Relaxed structures from a DFT study of an O vacancy near the interface of monoclinic HfO2(001) on amorphous SiO2

They can include metastable forms and reference structures, such as a clean host or a free molecule. Learned potentials proposed many of the starting structures, and made any amorphous part.

A reaction's end (H2Hf50O177Si39, charge +2), relaxed in HSE06:
268
Lattice="11.4649 0 0 0.1224 11.5557 0 0 0 26.6217" pbc="T T T"
O 0.529 4.083 0.045
O 10.49 1.836 0.097
O 2.882 8.646 0.087
O 7.941 8.847 0.107
O 3.446 11.325 0.101
O 1.189 6.741 0.216
O 6.13 4.15 0.309
O 2.78 2.297 0.516
O 9.639 5.294 0.538
O 0.593 9.309 0.502
O 7.451 0.262 0.62
Hf 5.687 11.402 0.643
O 5.465 7.012 0.752
Hf 3.554 6.784 0.914
Hf 10 9.019 0.954
Hf 0.779 2.238 1.203
Hf 7.741 4.496 1.229
Hf 9.121 0.797 1.387
Hf 4.704 3.191 1.375
Hf 2.398 10.098 1.543
Hf 0.125 5.592 1.569
Hf 6.818 8.006 1.662
O 1.186 0.316 1.784
O 8.293 2.693 1.812
O 3.6 4.912 1.766
O 5.834 9.736 1.887
O 10.63 7.362 2.014
O 5.459 1.461 2.375
O 10.119 10.7 2.399
O 0.898 3.782 2.538
O 7.74 6.173 2.461
O 3.272 8.357 2.574
O 10.813 1.754 2.73
O 8.609 8.674 2.721
O 6.295 4.032 2.824
O 1.65 6.274 2.844
O 3.834 10.96 2.805
O 3.52 2.85 3.225
O 10.32 5.122 3.234
O 8.136 0.562 3.283
O 1.234 9.735 3.275
O 5.88 7.582 3.489
Hf 0.323 11.554 3.631
Hf 7.128 2.29 3.662
Hf 2.611 4.621 3.674
Hf 9.488 6.969 3.69
Hf 4.822 9.344 3.736
Hf 3.961 1.056 4.016
Hf 10.842 3.356 4.131
Hf 1.76 7.934 4.121
Hf 8.654 10.305 4.076
Hf 6.31 5.694 4.151
O 1.925 0.786 4.423
O 8.841 3.045 4.506
O 4.313 5.389 4.486
O 6.643 10.031 4.462
O 11.218 7.561 4.582
O 5.848 1.308 5.045
O 10.527 10.55 5.047
O 1.287 3.633 5.104
O 8.202 5.928 5.118
O 3.632 8.241 5.173
O 11.135 1.466 5.325
O 6.583 3.771 5.387
O 2.057 6.069 5.427
O 8.939 8.379 5.382
O 4.364 10.705 5.372
O 3.585 2.057 5.903
O 1.36 8.98 5.946
O 8.264 11.3 5.925
O 10.485 4.383 5.963
O 5.953 6.59 6.055
Hf 1.585 1.756 6.246
Hf 8.466 4.062 6.318
Hf 3.933 6.349 6.347
Hf 10.844 8.623 6.323
Hf 6.272 10.961 6.278
Hf 9.88 0.432 6.673
Hf 5.312 2.74 6.701
Hf 3.106 9.648 6.748
Hf 0.751 5.069 6.763
Hf 7.694 7.346 6.772
O 8.947 2.238 7.129
O 6.696 9.117 7.113
O 2.157 11.463 7.069
O 4.348 4.518 7.156
O 11.313 6.864 7.254
O 10.875 10.298 7.639
O 6.192 1.046 7.673
O 1.641 3.374 7.727
O 8.562 5.666 7.774
O 3.992 7.946 7.783
O 0.089 1.32 7.923
O 7.005 3.627 7.988
O 2.442 5.926 8.042
O 9.355 8.201 8.048
O 4.774 10.509 7.963
O 8.829 0.089 8.52
O 4.249 2.394 8.564
O 11.158 4.728 8.637
O 2.015 9.301 8.581
O 6.644 7.03 8.699
Hf 1.047 11.151 8.801
Hf 7.894 1.872 8.881
Hf 3.309 4.178 8.947
Hf 5.676 8.798 8.927
Hf 10.224 6.516 9.061
Hf 4.693 0.572 9.289
Hf 9.392 9.85 9.328
Hf 0.132 2.902 9.358
Hf 7.094 5.192 9.41
Hf 2.483 7.488 9.387
O 7.404 9.557 9.712
O 2.684 0.139 9.771
O 9.623 2.445 9.864
O 5.076 4.892 9.854
O 0.526 7.166 9.952
O 11.288 10.137 10.197
O 6.569 0.828 10.262
O 2.026 3.09 10.329
O 8.944 5.354 10.383
O 0.444 1.006 10.522
O 7.31 3.281 10.525
O 4.335 7.774 10.452
O 5.162 10.192 10.546
O 2.797 5.556 10.614
O 9.654 7.876 10.781
H 1.786 9.796 10.793
O 4.298 1.53 11.118
O 8.997 10.932 11.133
O 2.087 9.002 11.24
O 11.254 3.861 11.255
Hf 2.296 1.249 11.479
O 6.686 6.102 11.541
Hf 9.204 3.64 11.564
Hf 4.698 5.868 11.616
Hf 7.096 10.466 11.577
Hf 6.137 2.181 11.804
Hf 11.464 8.17 11.787
Hf 10.764 11.524 11.826
Hf 1.544 4.571 12.04
Hf 4.015 9.418 11.983
H 3.089 11.082 12.25
Hf 8.344 7.02 12.427
O 7.418 8.745 12.369
O 5 3.837 12.475
O 1.499 6.909 12.533
O 11.03 9.827 12.705
O 9.684 1.589 12.832
O 7.216 0.643 12.887
O 2.542 2.874 12.856
O 0.902 0.525 13.042
O 7.654 3.027 13.012
O 4.024 7.687 13.028
O 9.339 4.945 13.079
O 5.386 10.559 13.07
O 10.465 7.064 13.235
O 3.274 5.372 13.253
O 4.795 1.614 13.615
Si 3.995 3.112 13.561
O 0.472 4.819 13.647
Si 2.714 6.861 13.6
Si 8.281 1.669 13.655
Si 10.557 5.558 13.974
O 1.695 9.782 14.222
Si 5.059 0.093 14.274
O 8.069 6.944 14.386
Si 0.902 11.232 14.428
O 10.842 11.021 14.973
O 3.913 11.091 15.042
O 3.896 3.532 15.064
O 2.31 7.372 15.072
O 8.216 1.668 15.269
O 6.168 0.24 15.402
Si 1.661 8.787 15.536
O 9.011 9.123 15.518
O 10.38 5.326 15.556
O 1.528 0.386 15.687
Si 8.262 7.689 15.795
O 0.112 8.684 15.932
Si 10.389 9.805 15.979
Si 6.914 1.396 16.255
Si 2.922 11.139 16.311
O 6.015 2.745 16.4
O 6.813 7.893 16.438
Si 4.629 3.599 16.499
O 2.508 9.598 16.657
O 4.805 5.173 16.768
O 9.092 6.923 16.976
Si 10.281 5.838 17.096
O 3.568 2.978 17.525
O 0.208 6.533 17.531
O 10.267 10.391 17.454
O 3.437 0.346 17.553
O 7.214 0.798 17.713
O 4.608 7.716 17.653
Si 6.11 8.335 17.81
Si 4.24 6.157 17.936
O 6.33 9.924 17.88
O 2.663 5.993 18.126
O 10.027 4.699 18.248
Si 3.108 1.706 18.392
O 1.536 1.719 18.702
Si 7.056 11.092 18.731
Si 1.238 6.365 18.766
Si 10.101 10.61 19.042
O 5.03 5.664 19.249
O 6.683 7.712 19.2
O 8.506 10.695 19.343
O 10.773 0.394 19.43
O 1.357 7.728 19.6
O 4.018 1.721 19.7
Si 10.738 4.391 19.712
O 0.678 5.195 19.723
Si 0.416 1.48 19.857
O 10.789 9.393 19.857
O 5.987 11.386 19.895
O 11.054 2.846 19.998
Si 6.179 6.443 20.067
O 7.422 5.471 20.339
O 1.847 10.129 20.448
Si 0.753 8.925 20.473
Si 4.849 0.781 20.709
O 9.826 4.866 20.96
O 1.211 1.001 21.203
O 5.86 1.71 21.538
O 5.481 6.827 21.485
Si 8.354 5.012 21.575
Si 2.219 11.234 21.587
O 3.823 11.543 21.564
O 5.248 4.196 21.981
O 0.549 8.489 22.024
O 7.771 3.593 22.158
Si 6.27 3.005 22.382
Si 5.044 5.697 22.557
O 8.312 6.177 22.723
O 1.726 10.6 23.017
O 3.546 5.812 23.087
Si 0.754 9.325 23.391
O 6.067 2.489 23.915
O 5.996 5.831 23.859
Si 7.391 6.592 24.002
O 10.787 9.801 23.952
O 10.139 0.691 24.324
O 7.123 8.156 24.259
O 11.241 2.978 24.409
O 1.697 4.691 24.352
Si 3.213 5.167 24.538
O 8.287 10.406 24.489
O 3.533 1.419 24.588
O 1.338 8.397 24.583
O 10.693 5.487 24.762
Si 9.815 10.758 24.788
Si 4.804 2.428 24.893
O 4.119 3.877 24.937
Si 0.327 4.354 25.053
Si 11.093 1.608 25.197
O 8.127 6.017 25.338
Si 7.283 9.407 25.28
O 1.128 1.083 25.69
O 3.45 6.212 25.692
O 5.95 10.19 25.705
Si 9.674 6.199 25.781
Si 2.766 1.094 25.977
O 10.139 7.703 26.02
Si 1.385 8.216 26.178
O 5.201 1.821 26.37
O 9.971 10.762 26.413

A reaction's end (H2Hf50O177Si39, charge +2), relaxed in HSE06:
268
Lattice="11.4649 0 0 0.1224 11.5557 0 0 0 26.6217" pbc="T T T"
O 0.527 4.083 0.047
O 10.489 1.835 0.101
O 2.881 8.646 0.084
O 7.939 8.844 0.103
O 3.444 11.326 0.098
O 1.19 6.74 0.217
O 6.133 4.15 0.314
O 2.78 2.299 0.516
O 9.632 5.295 0.533
O 0.591 9.308 0.5
O 7.449 0.261 0.624
Hf 5.685 11.401 0.643
O 5.466 7.011 0.748
Hf 3.555 6.783 0.909
Hf 9.998 9.018 0.954
Hf 0.779 2.237 1.206
Hf 7.742 4.494 1.235
Hf 9.12 0.796 1.392
Hf 4.703 3.191 1.379
Hf 2.396 10.099 1.539
Hf 0.123 5.59 1.569
Hf 6.818 8.004 1.661
O 1.188 0.318 1.788
O 8.293 2.692 1.819
O 3.601 4.913 1.767
O 5.831 9.733 1.883
O 10.628 7.36 2.013
O 5.458 1.462 2.378
O 10.118 10.699 2.402
O 0.896 3.781 2.539
O 7.738 6.173 2.464
O 3.27 8.356 2.57
O 10.814 1.752 2.737
O 8.608 8.675 2.719
O 6.293 4.031 2.829
O 1.645 6.27 2.846
O 3.833 10.962 2.799
O 3.513 2.847 3.226
O 10.315 5.118 3.232
O 8.135 0.562 3.286
O 1.228 9.733 3.266
O 5.876 7.581 3.487
Hf 0.323 11.553 3.636
Hf 7.127 2.289 3.666
Hf 2.608 4.62 3.678
Hf 9.486 6.967 3.689
Hf 4.82 9.345 3.73
Hf 3.956 1.054 4.019
Hf 10.844 3.355 4.136
Hf 1.756 7.936 4.115
Hf 8.655 10.305 4.079
Hf 6.303 5.694 4.154
O 1.923 0.773 4.439
O 8.84 3.043 4.512
O 4.308 5.388 4.493
O 6.641 10.036 4.455
O 11.216 7.556 4.581
O 5.844 1.308 5.048
O 1.286 3.635 5.106
O 8.198 5.926 5.12
O 10.527 10.55 5.053
O 3.629 8.241 5.17
O 11.135 1.466 5.336
O 6.579 3.768 5.393
O 2.054 6.076 5.432
O 8.939 8.378 5.375
O 4.359 10.709 5.358
O 3.581 2.058 5.908
O 1.353 8.996 5.925
O 8.265 11.301 5.929
O 10.484 4.387 5.965
O 5.947 6.593 6.055
Hf 1.581 1.745 6.265
Hf 8.465 4.057 6.322
Hf 10.843 8.628 6.32
Hf 6.27 10.97 6.267
Hf 3.926 6.362 6.353
Hf 9.886 0.426 6.69
Hf 5.304 2.741 6.707
Hf 3.097 9.655 6.737
Hf 0.75 5.078 6.763
Hf 7.698 7.338 6.765
O 8.951 2.238 7.139
O 6.701 9.118 7.093
O 2.165 11.465 7.105
O 4.347 4.526 7.162
O 11.312 6.873 7.257
O 6.185 1.051 7.676
O 1.627 3.379 7.725
O 10.87 10.288 7.655
O 8.566 5.66 7.777
O 3.991 7.961 7.785
O 0.092 1.297 7.935
O 4.773 10.521 7.936
O 7.002 3.627 7.992
O 9.341 8.197 8.039
O 2.442 5.939 8.057
O 8.823 0.092 8.532
O 1.993 9.284 8.539
O 4.23 2.394 8.577
O 11.142 4.735 8.633
O 6.65 7.024 8.688
Hf 7.875 1.868 8.88
Hf 3.31 4.205 8.937
Hf 5.687 8.803 8.888
Hf 1.058 11.099 8.857
Hf 10.219 6.529 9.06
Hf 4.676 0.559 9.288
Hf 0.081 2.904 9.325
Hf 9.378 9.837 9.333
Hf 7.096 5.193 9.414
Hf 2.475 7.534 9.424
O 7.391 9.56 9.702
O 2.674 0.147 9.817
O 9.596 2.468 9.855
O 5.085 4.86 9.858
O 0.539 7.139 9.952
O 11.255 10.112 10.215
O 6.539 0.823 10.266
O 1.992 3.107 10.307
O 8.947 5.369 10.395
O 4.417 7.716 10.432
O 0.391 1.012 10.501
O 7.298 3.273 10.538
O 5.125 10.182 10.498
O 2.822 5.545 10.642
O 9.682 7.909 10.759
O 4.261 1.504 11.147
O 8.966 10.922 11.146
O 2.178 8.938 11.222
O 11.245 3.84 11.261
Hf 2.222 1.395 11.386
O 6.703 6.07 11.54
Hf 9.191 3.645 11.575
Hf 4.725 5.787 11.647
Hf 7.049 10.45 11.566
Hf 0.098 8.232 11.743
Hf 6.127 2.162 11.814
Hf 3.989 9.18 11.847
Hf 10.74 11.498 11.819
Hf 1.509 4.614 12.062
O 7.372 8.72 12.333
Hf 8.383 7.033 12.389
H 3.47 11.261 12.436
O 4.997 3.815 12.501
O 1.508 6.863 12.568
H 2.757 11.016 12.575
O 11.026 9.829 12.729
O 9.677 1.566 12.838
O 2.521 2.888 12.848
O 7.193 0.625 12.895
O 0.934 0.514 13.005
O 7.649 3.007 13.016
O 4.09 7.553 13.025
O 5.319 10.559 13.009
O 9.315 4.962 13.082
O 10.493 7.068 13.167
O 3.251 5.3 13.307
O 4.786 1.601 13.619
Si 3.968 3.099 13.577
Si 2.735 6.807 13.622
Si 8.273 1.646 13.656
O 0.434 4.799 13.663
Si 10.54 5.591 13.962
O 1.704 9.815 14.205
Si 5.072 0.064 14.251
O 8.125 6.99 14.362
Si 0.9 11.263 14.421
O 3.917 11.089 15.028
O 10.849 11.058 14.975
O 3.849 3.466 15.092
O 2.347 7.404 15.065
O 8.207 1.649 15.271
O 6.176 0.201 15.388
O 10.372 5.383 15.549
Si 1.67 8.81 15.516
O 9.009 9.172 15.529
O 1.544 0.422 15.664
Si 8.276 7.724 15.781
O 0.116 8.7 15.89
Si 10.401 9.831 15.976
Si 6.902 1.366 16.249
Si 2.928 11.161 16.297
O 5.996 2.712 16.393
O 6.814 7.904 16.405
Si 4.616 3.575 16.506
O 2.495 9.627 16.648
O 4.796 5.157 16.735
O 9.096 6.97 16.979
Si 10.281 5.878 17.093
O 3.453 0.363 17.535
O 0.21 6.569 17.532
O 10.316 10.408 17.457
O 3.572 2.993 17.571
O 4.611 7.7 17.623
O 7.202 0.778 17.71
Si 6.11 8.321 17.786
Si 4.239 6.142 17.909
O 6.319 9.909 17.881
O 2.661 5.992 18.106
O 10.03 4.728 18.236
Si 3.113 1.7 18.405
O 1.539 1.692 18.706
Si 7.055 11.072 18.731
Si 1.245 6.379 18.759
Si 10.113 10.607 19.043
O 5.032 5.642 19.217
O 6.684 7.686 19.171
O 8.513 10.673 19.322
O 10.763 0.396 19.46
O 1.384 7.736 19.602
O 4.022 1.697 19.712
Si 10.741 4.403 19.698
O 0.679 5.21 19.714
Si 0.417 1.48 19.864
O 10.801 9.387 19.853
O 5.998 11.367 19.907
O 11.066 2.857 19.975
Si 6.176 6.421 20.043
O 7.418 5.452 20.325
Si 0.766 8.928 20.473
O 1.851 10.14 20.452
Si 4.86 0.764 20.721
O 9.826 4.864 20.948
O 1.217 1.011 21.212
O 5.873 1.699 21.54
O 5.47 6.809 21.456
Si 8.354 5.009 21.564
Si 2.223 11.241 21.596
O 3.83 11.537 21.581
O 5.249 4.184 21.976
O 0.557 8.491 22.023
O 7.774 3.592 22.158
Si 6.275 2.998 22.382
Si 5.042 5.689 22.543
O 8.31 6.184 22.703
O 1.724 10.603 23.023
O 3.546 5.804 23.079
Si 0.753 9.326 23.393
O 5.997 5.837 23.84
O 6.07 2.486 23.916
Si 7.392 6.597 23.986
O 10.785 9.8 23.95
O 7.123 8.16 24.25
O 10.14 0.691 24.326
O 11.238 2.978 24.412
O 1.701 4.684 24.354
Si 3.216 5.165 24.535
O 8.286 10.407 24.489
O 3.533 1.423 24.588
O 1.336 8.395 24.583
O 10.699 5.49 24.761
Si 9.814 10.757 24.789
Si 4.807 2.429 24.894
O 4.126 3.88 24.936
Si 0.328 4.354 25.054
Si 11.092 1.609 25.2
O 8.13 6.019 25.318
Si 7.282 9.407 25.277
O 1.127 1.085 25.691
O 3.451 6.215 25.685
O 5.95 10.191 25.704
Si 9.673 6.2 25.775
Si 2.766 1.097 25.977
O 10.139 7.703 26.02
Si 1.383 8.214 26.178
O 5.201 1.822 26.372
O 9.97 10.761 26.414
